Relaxed surfaces of Hg2CdZnS4 (I-42m)

Miller indices refer to the conventional cell with roughly a = 5.8 Å, c = 11.6 Å. A slab's termination, or an adsorbate's site, needn't be the most stable one. Unless it was free, the lattice is the bulk crystal's, which may come from another functional.

A (001) slab (3 Cd, 6 Hg, 12 S and 3 Zn atoms), relaxed in r2SCAN+rVV10 with the first 12 atoms held:
24
Lattice="5.7555 0 0 0 5.7555 0 0 0 30.2226" pbc="T T F"
S 1.351 1.351 11.582
S 4.404 4.404 11.582
Zn 0 0 12.915
Cd 2.878 2.878 12.915
S 4.404 1.351 14.249
S 1.351 4.404 14.249
Hg 2.878 0 15.778
Hg 0 2.878 15.778
S 1.526 1.526 17.307
S 4.229 4.229 17.307
Cd 0 0 18.641
Zn 2.878 2.878 18.641
Cd 0 0 5.675
Zn 2.878 2.878 8.317
S 4.385 1.37 8.437
S 1.37 4.385 8.437
Hg 2.878 0 10.039
Hg 0 2.878 10.039
S 4.204 1.551 19.968
S 1.551 4.204 19.968
Hg 2.878 0 21.522
Hg 0 2.878 21.522
S 0.737 0.737 22.9
S 5.018 5.018 22.9
